Relaxed surfaces of Ni6Zn2B (Fm-3m)

Miller indices refer to the conventional cell with roughly a = 7.2 Å. A slab's termination, or an adsorbate's site, needn't be the most stable one. Unless it was free, the lattice is the bulk crystal's, which may come from another functional.

A (111) slab (3 B, 18 Ni and 6 Zn atoms), relaxed in PBEsol:
27
Lattice="5.125 0 0 -2.5625 4.4384 0 0 0 24.5357" pbc="T T F"
Zn 2.563 1.479 7.012
Ni 0 1.56 7.04
Ni -1.211 3.658 7.04
Ni 1.211 3.658 7.04
B 0 0 8.084
Ni 1.343 0.775 9.18
Ni 3.782 0.775 9.18
Ni 2.563 2.888 9.18
Zn 0 2.959 9.151
Zn 0 0 11.218
Ni 2.563 0.069 11.179
Ni 1.341 2.185 11.179
Ni 3.784 2.185 11.179
B 0 2.959 12.268
Zn 2.563 1.479 13.317
Ni 0 1.411 13.357
Ni -1.341 3.733 13.357
Ni 1.341 3.733 13.357
Ni 1.219 0.704 15.356
Ni 3.906 0.704 15.356
Zn 0 2.959 15.385
Ni 2.563 3.03 15.356
B 2.563 1.479 16.452
Zn 0 0 17.523
Ni -1.211 2.26 17.496
Ni 1.211 2.26 17.496
Ni 0 4.358 17.496

A (311) slab (5 B, 30 Ni and 10 Zn atoms), relaxed in PBEsol:
45
Lattice="5.125 0 0 -2.5625 8.4989 0 0 0 23.8632" pbc="T T F"
Zn 0 2.931 7.149
Ni 2.563 2.998 7.244
B 0 0.076 7.331
Ni -1.226 7.227 7.276
Ni 1.226 7.227 7.276
Ni 0 5.247 7.907
Ni 1.333 1.146 8.143
Ni 3.792 1.146 8.143
Zn 2.563 5.324 8.069
Ni 1.334 3.411 9.217
Ni 3.791 3.411 9.217
Ni 2.563 7.741 9.241
Zn 0 7.723 9.302
B 0 4.675 9.704
Ni 2.563 1.578 10.237
Zn 0 1.542 10.306
Ni -1.354 5.858 10.298
Ni 1.354 5.858 10.298
Ni 0 3.857 11.438
Zn 2.563 3.871 11.404
Ni -1.351 8.056 11.369
Ni 1.351 8.056 11.369
B 2.563 0.773 11.932
Ni 2.563 6.187 12.425
Ni 1.212 1.988 12.494
Ni 3.913 1.988 12.494
Zn 0 6.173 12.459
Zn 0 0.003 13.557
Ni -1.209 4.186 13.566
Ni 1.209 4.186 13.566
Ni 0 8.466 13.627
B 2.563 5.369 14.159
Ni 0 2.303 14.622
Zn 2.563 2.321 14.561
Ni -1.229 6.633 14.646
Ni 1.229 6.633 14.646
Ni 1.333 0.399 15.721
Ni 3.792 0.399 15.721
Zn 0 4.72 15.795
Ni 2.563 4.798 15.956
B 0 1.469 16.532
Ni 1.336 2.817 16.587
Ni 3.789 2.817 16.587
Ni 0 7.046 16.619
Zn 2.563 7.113 16.714

A (100) slab (3 B, 18 Ni and 6 Zn atoms), relaxed in PBEsol with the first 9 atoms held:
27
Lattice="5.125 0 0 0 5.125 0 0 0 23.1215" pbc="T T F"
Ni 1.223 1.223 10.614
Ni 3.902 1.223 10.614
B 2.563 2.563 10.614
Ni 1.223 3.902 10.614
Ni 3.902 3.902 10.614
Ni 0 0 12.344
Zn 2.563 0 12.426
Zn 0 2.563 12.426
Ni 2.563 2.563 12.508
B 0 0 6.816
Ni 1.332 1.332 7.073
Ni 3.793 1.332 7.073
Ni 1.332 3.793 7.073
Ni 3.793 3.793 7.073
Ni 2.563 2.563 8.734
Ni 0 0 8.824
Zn 2.563 0 8.821
Zn 0 2.563 8.821
B 0 0 14.238
Ni 1.34 1.34 14.245
Ni 3.785 1.34 14.245
Ni 1.34 3.785 14.245
Ni 3.785 3.785 14.245
Ni 2.563 2.563 15.916
Zn 2.563 0 16.002
Zn 0 2.563 16.002
Ni 0 0 16.085

A (221) slab (9 B, 54 Ni and 18 Zn atoms), relaxed in PBEsol:
81
Lattice="5.125 0 0 0 15.3751 0 0 0 26.1687" pbc="T T F"
Ni 1.38 15.027 7.197
Ni 3.745 15.027 7.197
Ni 0 1.767 7.737
Zn 2.563 1.799 7.671
Ni 1.2 3.815 8.282
Ni 3.925 3.815 8.282
B 0 15.339 8.387
Zn 0 5.995 8.846
Ni 2.563 6.058 8.877
Ni 0 13.525 8.88
Zn 2.563 13.583 8.868
B 2.563 4.288 9.484
Ni 1.354 8.064 9.454
Ni 3.771 8.064 9.454
Ni 1.367 0.46 9.58
Ni 3.758 0.46 9.58
Zn 2.563 10.236 9.987
Ni 0 10.326 10.006
Ni 2.563 2.508 10.14
Zn 0 2.57 10.128
Ni 1.231 12.31 10.549
Ni 3.894 12.31 10.549
B 0 8.566 10.652
Ni 1.219 4.739 10.75
Ni 3.906 4.739 10.75
Ni 0 6.776 11.324
Zn 2.563 6.837 11.301
Zn 0 14.476 11.254
Ni 2.563 14.572 11.268
Ni 1.346 1.25 11.846
Ni 3.779 1.25 11.846
B 2.563 12.769 11.83
Ni 1.338 8.995 11.927
Ni 3.787 8.995 11.927
Zn 2.563 3.441 12.486
Ni 0 3.512 12.484
Ni 2.563 11.008 12.5
Zn 0 11.093 12.454
B 0 1.708 13.084
Ni 1.229 5.558 13.06
Ni 3.896 5.558 13.06
Ni 1.229 13.234 13.109
Ni 3.896 13.234 13.109
Zn 0 7.698 13.715
Ni 2.563 7.784 13.669
Ni 0 15.279 13.684
Zn 2.563 15.351 13.683
Ni 1.338 9.797 14.241
Ni 3.787 9.797 14.241
Ni 1.346 2.167 14.323
Ni 3.779 2.167 14.323
B 2.563 6.022 14.339
Ni 0 12.015 14.845
Ni 2.563 4.22 14.901
Zn 0 4.316 14.915
Zn 2.563 11.955 14.868
Ni 1.219 14.052 15.419
Ni 3.906 14.052 15.419
B 0 10.226 15.517
Ni 1.231 6.481 15.619
Ni 3.894 6.481 15.619
Zn 0 0.846 16.041
Ni 2.563 0.909 16.029
Ni 0 8.466 16.163
Zn 2.563 8.555 16.182
Ni 1.367 2.956 16.589
Ni 3.758 2.956 16.589
Ni 1.354 10.728 16.715
Ni 3.771 10.728 16.715
B 2.563 14.504 16.685
Zn 2.563 5.208 17.301
Ni 0 5.266 17.288
Ni 2.563 12.734 17.292
Zn 0 12.796 17.323
B 0 3.453 17.782
Ni 1.2 14.976 17.887
Ni 3.925 14.976 17.887
Ni 0 1.65 18.432
Zn 2.563 1.617 18.498
Ni 1.38 3.765 18.971
Ni 3.745 3.765 18.971

A (211) slab (7 B, 42 Ni and 14 Zn atoms), relaxed in PBEsol:
63
Lattice="5.125 0 0 0 12.5537 0 0 0 24.403" pbc="T T F"
Ni 1.321 11.324 7.296
Ni 3.804 11.324 7.296
B 0 0.108 7.57
Zn 0 9.271 7.729
Ni 2.563 9.306 7.655
Zn 0 3.033 7.91
Ni 2.563 3.05 7.983
Ni 1.329 1.058 8.526
Ni 3.796 1.058 8.526
Ni 1.212 7.235 8.546
Ni 3.913 7.235 8.546
Ni 0 5.2 9.083
Zn 2.563 5.221 9.183
B 2.563 8.356 9.248
Ni 0 11.532 9.309
Zn 2.563 11.517 9.356
Ni 1.344 3.092 10
Ni 3.781 3.092 10
Ni 1.214 9.481 9.982
Ni 3.911 9.481 9.982
Zn 0 1.058 10.73
Ni 2.563 1.098 10.672
B 0 4.222 10.704
Zn 0 7.302 10.735
Ni 2.563 7.27 10.792
Ni 1.212 11.452 11.443
Ni 3.913 11.452 11.443
Ni 1.348 5.281 11.49
Ni 3.777 5.281 11.49
Ni 0 9.428 12.125
B 2.563 0 12.201
Zn 2.563 3.145 12.238
Zn 2.563 9.409 12.165
Ni 0 3.125 12.278
Ni 1.348 7.273 12.913
Ni 3.777 7.273 12.913
Ni 1.212 1.101 12.96
Ni 3.913 1.101 12.96
Ni 2.563 5.283 13.611
Zn 0 5.252 13.668
B 0 8.332 13.699
Zn 0 11.496 13.673
Ni 2.563 11.456 13.731
Ni 1.214 3.072 14.421
Ni 3.911 3.072 14.421
Ni 1.344 9.461 14.403
Ni 3.781 9.461 14.403
Zn 2.563 1.037 15.047
Ni 0 1.021 15.094
B 2.563 4.198 15.155
Zn 2.563 7.333 15.22
Ni 0 7.353 15.32
Ni 1.212 5.318 15.857
Ni 3.913 5.318 15.857
Ni 1.329 11.496 15.877
Ni 3.796 11.496 15.877
Ni 2.563 9.504 16.42
Zn 0 9.521 16.492
Ni 2.563 3.248 16.747
Zn 0 3.283 16.674
B 0 12.446 16.833
Ni 1.321 1.23 17.107
Ni 3.804 1.23 17.107

A (211) slab (7 B, 42 Ni and 14 Zn atoms), relaxed in PBEsol with the first 27 atoms held:
63
Lattice="5.125 0 0 0 12.5537 0 0 0 25.176" pbc="T T F"
Zn 0 1.046 10.722
Ni 2.563 1.093 10.655
B 0 4.185 10.722
Zn 0 7.323 10.722
Ni 2.563 7.276 10.789
Ni 1.223 11.46 11.428
Ni 3.902 11.46 11.428
Ni 1.339 5.278 11.495
Ni 3.786 5.278 11.495
Ni 0 9.462 12.135
B 2.563 0 12.201
Zn 2.563 3.138 12.201
Zn 2.563 9.415 12.201
Ni 0 3.091 12.268
Ni 1.339 7.276 12.908
Ni 3.786 7.276 12.908
Ni 1.223 1.093 12.975
Ni 3.902 1.093 12.975
Ni 2.563 5.278 13.614
Zn 0 5.231 13.681
B 0 8.369 13.681
Zn 0 11.508 13.681
Ni 2.563 11.46 13.748
Ni 1.223 3.091 14.387
Ni 3.902 3.091 14.387
Ni 1.339 9.462 14.454
Ni 3.786 9.462 14.454
Ni 1.313 11.38 7.247
Ni 3.812 11.38 7.247
B 0 0.146 7.618
Zn 0 9.316 7.741
Ni 2.563 9.37 7.685
Ni 1.223 7.259 8.526
Ni 3.902 7.259 8.526
Ni 1.334 1.059 8.591
Ni 3.791 1.059 8.591
Zn 2.563 5.204 9.206
Ni 0 5.298 9.211
B 2.563 8.37 9.252
Ni 0 11.515 9.301
Zn 2.563 11.503 9.323
Ni 1.35 3.095 9.916
Ni 3.775 3.095 9.916
Ni 1.214 9.481 10.002
Ni 3.911 9.481 10.002
Zn 2.563 1.049 15.141
Ni 0 1.099 15.087
B 2.563 4.196 15.167
Zn 2.563 7.335 15.245
Ni 0 7.309 15.267
Ni 1.329 11.459 15.843
Ni 3.796 11.459 15.843
Ni 1.207 5.286 15.878
Ni 3.918 5.286 15.878
Ni 2.563 9.515 16.548
Zn 0 9.381 16.575
B 0 0.019 16.652
Ni 2.563 3.1 16.677
Zn 0 3.175 16.659
Ni 1.347 1.134 17.344
Ni 3.778 1.134 17.344
Ni 0 11.342 18.011
Zn 2.563 11.595 17.979

A (221) slab (9 B, 54 Ni and 18 Zn atoms), relaxed in PBEsol:
81
Lattice="5.125 0 0 0 15.3751 0 0 0 24.9063" pbc="T T F"
Zn 2.563 1.792 7.134
Ni 0 1.796 7.226
B 0 15.319 7.498
Ni 1.214 3.852 7.622
Ni 3.911 3.852 7.622
Ni 1.294 11.616 7.827
Ni 3.831 11.616 7.827
Zn 0 5.995 8.195
Zn 2.563 13.698 8.222
Ni 2.563 6.037 8.277
Ni 0 13.615 8.257
Ni 1.321 0.391 8.821
Ni 3.804 0.391 8.821
Ni 1.342 8.062 8.779
Ni 3.783 8.062 8.779
B 2.563 4.241 8.862
Zn 2.563 10.179 9.399
Ni 0 10.319 9.372
Ni 2.563 2.442 9.491
Zn 0 2.57 9.508
B 0 8.546 10.003
Ni 1.226 12.355 10.019
Ni 3.899 12.355 10.019
Ni 1.217 4.721 10.107
Ni 3.908 4.721 10.107
Zn 0 14.513 10.642
Ni 2.563 14.595 10.6
Ni 0 6.762 10.658
Zn 2.563 6.846 10.653
Ni 1.336 1.237 11.19
Ni 3.79 1.237 11.19
Ni 1.329 8.995 11.292
Ni 3.796 8.995 11.292
B 2.563 12.812 11.264
Ni 0 3.495 11.841
Zn 2.563 3.414 11.852
Ni 2.563 11.016 11.882
Zn 0 11.093 11.856
Ni 1.219 5.539 12.396
Ni 3.906 5.539 12.396
B 0 1.708 12.453
Ni 1.219 13.253 12.51
Ni 3.906 13.253 12.51
Ni 2.563 7.776 13.024
Zn 2.563 0.002 13.054
Zn 0 7.699 13.05
Ni 0 15.296 13.066
B 2.563 5.979 13.642
Ni 1.329 9.797 13.614
Ni 3.796 9.797 13.614
Ni 1.336 2.18 13.716
Ni 3.79 2.18 13.716
Ni 0 12.03 14.248
Ni 2.563 4.197 14.306
Zn 0 4.279 14.265
Zn 2.563 11.946 14.254
Ni 1.217 14.071 14.799
Ni 3.908 14.071 14.799
Ni 1.226 6.437 14.888
Ni 3.899 6.437 14.888
B 0 10.245 14.903
Zn 0 0.847 15.398
Ni 2.563 0.975 15.415
Ni 0 8.473 15.535
Zn 2.563 8.613 15.508
B 2.563 14.551 16.044
Ni 1.321 3.026 16.085
Ni 3.804 3.026 16.085
Ni 1.342 10.73 16.127
Ni 3.783 10.73 16.127
Ni 0 5.177 16.65
Ni 2.563 12.755 16.629
Zn 2.563 5.093 16.684
Zn 0 12.797 16.711
Ni 1.294 7.175 17.079
Ni 3.831 7.175 17.079
Ni 1.214 14.94 17.285
Ni 3.911 14.94 17.285
B 0 3.473 17.409
Ni 0 1.62 17.68
Zn 2.563 1.625 17.773

A (331) slab (7 B, 42 Ni and 14 Zn atoms), relaxed in PBEsol:
63
Lattice="5.125 0 0 2.5625 11.1697 0 0 0 26.5633" pbc="T T F"
Ni 3.942 10.922 7.21
Ni 6.308 10.922 7.21
Zn 2.563 1.837 7.902
Ni 5.125 1.793 7.959
B 2.563 11.104 8.43
Ni 1.196 3.769 8.716
Ni 3.929 3.769 8.716
Ni 2.563 9.249 8.719
Zn 5.125 9.315 8.718
Zn 5.125 5.886 9.478
Ni 2.563 5.976 9.502
Ni 1.368 0.312 9.666
Ni 3.757 0.312 9.666
B 2.563 4.156 9.944
Ni 3.795 7.883 10.261
Ni 6.455 7.883 10.261
Ni 2.563 2.303 10.428
Zn 5.125 2.346 10.426
Zn 2.563 9.952 11.194
Ni 5.125 10.05 11.211
Ni 1.22 4.439 11.26
Ni 3.905 4.439 11.26
B 5.125 8.2 11.585
Ni 1.348 0.858 12.001
Ni 3.777 0.858 12.001
Zn 2.563 6.473 12.019
Ni 5.125 6.377 12.061
Zn 2.563 2.964 12.861
Ni 5.125 3.033 12.866
Ni 3.797 8.523 12.911
Ni 6.453 8.523 12.911
B 5.125 1.176 13.282
Ni 1.235 4.999 13.652
Ni 3.89 4.999 13.652
Ni 2.563 10.488 13.697
Zn 5.125 10.557 13.702
Zn 5.125 7.048 14.544
Ni 2.563 7.144 14.502
Ni 1.348 1.494 14.563
Ni 3.777 1.494 14.563
B 2.563 5.321 14.978
Ni 3.783 9.082 15.303
Ni 6.467 9.082 15.303
Ni 2.563 3.472 15.352
Zn 5.125 3.569 15.37
Ni 2.563 0.048 16.135
Zn 5.125 0.006 16.137
Ni 3.893 5.638 16.302
Ni 6.357 5.638 16.302
B 5.125 9.365 16.619
Ni 1.368 2.04 16.898
Ni 3.757 2.04 16.898
Ni 5.125 7.545 17.062
Zn 2.563 7.636 17.086
Zn 2.563 4.206 17.846
Ni 5.125 4.272 17.845
Ni 3.759 9.752 17.847
Ni 6.491 9.752 17.847
B 5.125 2.417 18.133
Ni 5.125 0.558 18.605
Zn 2.563 0.514 18.661
Ni 1.38 2.599 19.354
Ni 3.745 2.599 19.354

A (511) slab (8 B, 48 Ni and 16 Zn atoms), relaxed in PBEsol with the first 24 atoms held:
72
Lattice="5.125 0 0 -2.5625 13.3152 0 0 0 25.1545" pbc="T T F"
Ni 0 4.416 10.571
Ni 2.563 6.926 11.112
Ni 1.223 0.191 11.175
Ni 3.902 0.191 11.175
Zn 0 6.904 11.19
B 2.563 1.479 11.539
Ni 1.223 2.768 11.903
Ni 3.902 2.768 11.903
Zn 2.563 9.37 11.888
Ni 0 9.348 11.966
Ni 2.563 11.858 12.507
Ni 1.223 5.123 12.569
Ni 3.902 5.123 12.569
Zn 0 11.836 12.585
B 2.563 6.411 12.934
Zn 0 0.986 13.283
Ni -1.223 7.699 13.298
Ni 1.223 7.699 13.298
Ni 2.563 0.964 13.361
Ni 0 3.474 13.901
Zn 2.563 3.452 13.98
Ni -1.223 10.054 13.964
Ni 1.223 10.054 13.964
B 2.563 11.343 14.329
B 0 0.09 7.177
Ni -1.237 12.05 7.246
Ni 1.237 12.05 7.246
Ni 1.334 1.269 7.816
Ni 3.791 1.269 7.816
Zn 0 7.795 7.866
Ni 2.563 7.849 7.931
Ni 0 10.222 8.258
Zn 2.563 10.288 8.367
Ni 1.339 3.609 8.48
Ni 3.786 3.609 8.48
B 0 4.936 8.592
Ni 1.334 6.161 9.124
Ni 3.791 6.161 9.124
Ni 2.563 12.84 9.149
Zn 0 12.826 9.182
Ni 2.563 1.995 9.745
Zn 0 1.972 9.831
Ni -1.336 8.576 9.815
Ni 1.336 8.576 9.815
B 0 9.888 10.122
Zn 2.563 4.439 10.519
Ni -1.352 11.158 10.489
Ni 1.352 11.158 10.489
Zn 0 5.922 14.662
Ni 2.563 5.903 14.747
Ni -1.225 12.637 14.694
Ni 1.225 12.637 14.694
Ni 0 8.368 15.335
Zn 2.563 8.369 15.288
Ni 1.343 1.674 15.356
Ni 3.782 1.674 15.356
B 0 2.955 15.72
Ni 1.338 4.255 16.045
Ni 3.787 4.255 16.045
Zn 0 10.944 16.098
Ni 2.563 11.011 16.2
Zn 0 0.083 16.748
Ni 2.563 0.065 16.65
Ni 1.325 6.644 16.757
Ni 3.8 6.644 16.757
Ni -1.334 9.192 17.2
Ni 1.334 9.192 17.2
Zn 2.563 2.473 17.413
B 0 7.853 17.35
Ni 0 2.488 17.505
Ni 2.563 4.93 17.92
Zn 0 4.962 17.998

A (511) slab (8 B, 48 Ni and 16 Zn atoms), relaxed in PBEsol:
72
Lattice="5.125 0 0 -2.5625 13.3152 0 0 0 24.5986" pbc="T T F"
Ni 0 0.644 7.084
Zn 2.563 0.48 7.182
B 2.563 8.479 7.228
Ni -1.236 7.13 7.334
Ni 1.236 7.13 7.334
Zn 0 2.952 7.813
Ni 2.563 2.874 7.903
Ni -1.224 9.639 7.881
Ni 1.224 9.639 7.881
Ni 0 5.318 8.313
Zn 2.563 5.335 8.407
Ni -1.204 11.981 8.393
Ni 1.204 11.981 8.393
B 2.563 13.244 8.776
Ni 1.325 1.265 9.187
Ni 3.8 1.265 9.187
Ni 2.563 7.926 9.226
Zn 0 7.918 9.278
Ni 1.338 3.649 9.844
Ni 3.787 3.649 9.844
Ni 0 10.422 9.811
Zn 2.563 10.385 9.88
B 0 4.962 10.162
Ni 1.355 6.233 10.547
Ni 3.77 6.233 10.547
Zn 0 12.819 10.545
Ni 2.563 12.795 10.623
Zn 0 1.973 11.238
Ni 2.563 1.99 11.17
Ni -1.354 8.575 11.272
Ni 1.354 8.575 11.272
B 0 9.861 11.616
Ni 0 4.449 11.999
Zn 2.563 4.444 11.951
Ni -1.34 11.152 11.98
Ni 1.34 11.152 11.98
Ni 1.223 0.191 12.619
Ni 3.902 0.191 12.619
Zn 0 6.899 12.648
Ni 2.563 6.894 12.599
B 2.563 1.482 12.983
Ni 1.209 2.768 13.326
Ni 3.916 2.768 13.326
Ni 0 9.353 13.429
Zn 2.563 9.37 13.361
Ni 2.563 11.863 13.975
Ni 1.207 5.11 14.052
Ni 3.918 5.11 14.052
Zn 0 11.839 14.053
B 2.563 6.381 14.437
Zn 0 0.957 14.718
Ni 2.563 0.921 14.788
Ni -1.224 7.694 14.754
Ni 1.224 7.694 14.754
Zn 2.563 3.425 15.321
Ni 0 3.416 15.372
Ni -1.238 10.078 15.412
Ni 1.238 10.078 15.412
B 2.563 11.414 15.822
Zn 0 6.007 16.192
Ni -1.204 12.677 16.205
Ni 1.204 12.677 16.205
Ni 2.563 6.025 16.286
Ni 1.338 1.703 16.718
Ni 3.787 1.703 16.718
Ni 0 8.468 16.696
Zn 2.563 8.391 16.786
Ni 1.326 4.213 17.264
Ni 3.799 4.213 17.264
B 0 2.863 17.37
Zn 0 10.862 17.416
Ni 2.563 10.698 17.514

A (110) slab (4 B, 24 Ni and 8 Zn atoms), relaxed in PBEsol:
36
Lattice="5.125 0 0 0 7.2479 0 0 0 24.3456" pbc="T T F"
Ni 1.386 0 7.204
Ni 3.739 0 7.204
Ni 0 1.899 8.335
Zn 2.563 1.895 8.323
Ni 0 5.349 8.335
Zn 2.563 5.353 8.323
B 0 0 8.425
Ni 1.217 3.624 9.503
Ni 3.908 3.624 9.503
Ni 1.365 0 9.721
Ni 3.76 0 9.721
B 2.563 3.624 10.845
Ni 2.563 1.736 10.92
Zn 0 1.819 10.881
Zn 0 5.429 10.881
Ni 2.563 5.512 10.92
Ni 1.331 0 12.139
Ni 3.794 0 12.139
Ni 1.231 3.624 12.206
Ni 3.894 3.624 12.206
Ni 0 1.888 13.426
Ni 0 5.36 13.426
B 0 0 13.5
Zn 2.563 1.805 13.465
Zn 2.563 5.443 13.465
Ni 1.198 3.624 14.625
Ni 3.927 3.624 14.625
Ni 1.346 0 14.842
Ni 3.779 0 14.842
B 2.563 3.624 15.92
Zn 0 1.729 16.023
Ni 2.563 1.725 16.011
Zn 0 5.519 16.023
Ni 2.563 5.523 16.011
Ni 1.176 3.624 17.142
Ni 3.949 3.624 17.142
